Relaxed surfaces of BiInSn2O8 (Immm)

Miller indices refer to the conventional cell with roughly a = 6.5 Å, b = 6.8 Å, c = 6.8 Å. A slab's termination, or an adsorbate's site, needn't be the most stable one. Unless it was free, the lattice is the bulk crystal's, which may come from another functional.

A (001) slab with H added as an adsorbate (3 Bi, 1 H, 3 In, 24 O and 6 Sn atoms, net moment 1 μB), relaxed in r2SCAN with the first 12 atoms held:
37
Lattice="6.5205 0 0 0 6.8377 0 0 0 23.9264" pbc="T T F"
O 3.256 0.003 5.918
O 6.516 0 6.062
Sn 1.685 0 7.147
Sn 4.827 0.001 7.148
O 1.655 2.114 7.098
O 4.857 2.115 7.095
O 1.656 4.723 7.09
O 4.855 4.725 7.095
In 6.516 3.421 7.339
Bi 3.256 3.419 7.371
O 3.255 0.001 8.552
O 6.516 6.836 8.606
O 3.256 3.388 9.44
O 6.516 3.379 9.409
Sn 1.58 3.393 10.737
Sn 4.931 3.396 10.737
O 1.596 5.434 10.703
O 4.915 5.435 10.698
In 3.255 6.809 10.686
Bi 6.515 6.81 10.711
O 1.599 1.352 10.753
O 4.91 1.353 10.751
O 3.255 3.42 12.027
O 6.516 3.438 11.998
O 3.255 6.747 12.823
O 6.514 6.784 12.887
In 6.514 3.406 14.049
O 1.564 2.037 14.211
O 4.941 2.028 14.181
Bi 3.255 3.386 14.167
Sn 1.701 6.823 14.197
Sn 4.807 6.811 14.199
O 1.561 4.767 14.377
O 4.954 4.759 14.402
O 3.253 0.046 15.467
O 6.515 0.089 15.497
H 6.515 6.291 16.22

A (001) slab with H added as an adsorbate (3 Bi, 1 H, 3 In, 24 O and 6 Sn atoms, net moment 1 μB), relaxed in r2SCAN with the first 12 atoms held:
37
Lattice="6.5205 0 0 0 6.8377 0 0 0 23.9264" pbc="T T F"
O 3.256 0.003 5.918
O 6.516 0 6.062
Sn 1.685 0 7.147
Sn 4.827 0.001 7.148
O 1.655 2.114 7.098
O 4.857 2.115 7.095
O 1.656 4.723 7.09
O 4.855 4.725 7.095
In 6.516 3.421 7.339
Bi 3.256 3.419 7.371
O 3.255 0.001 8.552
O 6.516 6.836 8.606
O 3.251 3.471 9.429
O 6.518 3.496 9.41
Bi 6.516 0.041 10.708
In 3.258 0.058 10.716
O 1.599 1.424 10.67
O 4.913 1.43 10.656
Sn 1.574 3.455 10.728
Sn 4.929 3.465 10.717
O 1.616 5.491 10.783
O 4.898 5.496 10.775
O 3.257 3.404 11.997
O 6.502 3.392 12.024
O 6.518 0.074 12.826
O 3.299 0.245 12.886
Bi 3.226 3.364 14.112
In 0.059 3.638 14.066
O 4.874 4.746 14.198
O 1.734 4.842 14.221
Sn 4.879 6.782 14.226
Sn 1.706 0.082 14.301
O 1.481 2.139 14.4
O 5.195 2.074 14.773
O 0.019 6.66 15.394
O 3.329 0.125 15.49
H 5.182 1.938 15.734

A (001) slab with H added as an adsorbate (3 Bi, 1 H, 3 In, 24 O and 6 Sn atoms, net moment 1 μB), relaxed in r2SCAN with the first 12 atoms held:
37
Lattice="6.5205 0 0 0 6.8377 0 0 0 23.9264" pbc="T T F"
O 3.256 0.003 5.918
O 6.516 0 6.062
Sn 1.685 0 7.147
Sn 4.827 0.001 7.148
O 1.655 2.114 7.098
O 4.857 2.115 7.095
O 1.656 4.723 7.09
O 4.855 4.725 7.095
In 6.516 3.421 7.339
Bi 3.256 3.419 7.371
O 3.255 0.001 8.552
O 6.516 6.836 8.606
O 3.257 3.425 9.433
O 6.518 3.423 9.417
Bi 6.517 0.008 10.685
O 1.616 1.38 10.73
O 4.898 1.38 10.731
Sn 1.58 3.42 10.739
Sn 4.933 3.421 10.738
O 1.607 5.461 10.749
O 4.906 5.461 10.746
In 3.256 6.835 10.727
O 3.257 3.417 12.004
O 6.517 3.402 12.026
O 6.517 0.043 12.791
O 3.257 0.005 12.969
In 6.518 3.402 14.1
Bi 3.257 3.46 14.129
Sn 1.594 0.012 14.213
Sn 4.92 0.012 14.211
O 1.57 4.798 14.309
O 4.947 4.801 14.291
O 1.604 2.06 14.383
O 4.909 2.064 14.398
O 6.516 0.015 15.427
O 3.257 6.752 15.575
H 3.262 0.489 16.347

A (001) slab (3 Bi, 3 In, 24 O and 6 Sn atoms), relaxed in r2SCAN with the first 12 atoms held:
36
Lattice="6.5205 0 0 0 6.8377 0 0 0 23.9264" pbc="T T F"
O 3.256 0.003 5.918
O 6.516 0 6.062
Sn 1.685 0 7.147
Sn 4.827 0.001 7.148
O 1.655 2.114 7.098
O 4.857 2.115 7.095
O 1.656 4.723 7.09
O 4.855 4.725 7.095
In 6.516 3.421 7.339
Bi 3.256 3.419 7.371
O 3.255 0.001 8.552
O 6.516 6.836 8.606
O 3.256 3.423 9.432
O 6.516 3.425 9.403
In 3.256 0.005 10.714
Bi 6.516 0.003 10.713
O 1.607 1.395 10.711
O 4.903 1.394 10.71
Sn 1.571 3.422 10.714
Sn 4.941 3.422 10.713
O 1.609 5.45 10.718
O 4.902 5.45 10.718
O 3.256 3.418 11.996
O 6.516 3.418 12.024
O 6.516 0.008 12.821
O 3.256 0.014 12.874
Bi 3.255 3.422 14.056
In 6.516 3.425 14.088
Sn 1.684 0.005 14.278
Sn 4.827 0.005 14.279
O 1.654 2.12 14.346
O 4.857 2.12 14.342
O 1.656 4.729 14.321
O 4.855 4.729 14.325
O 6.516 0.002 15.364
O 3.256 -0.001 15.509
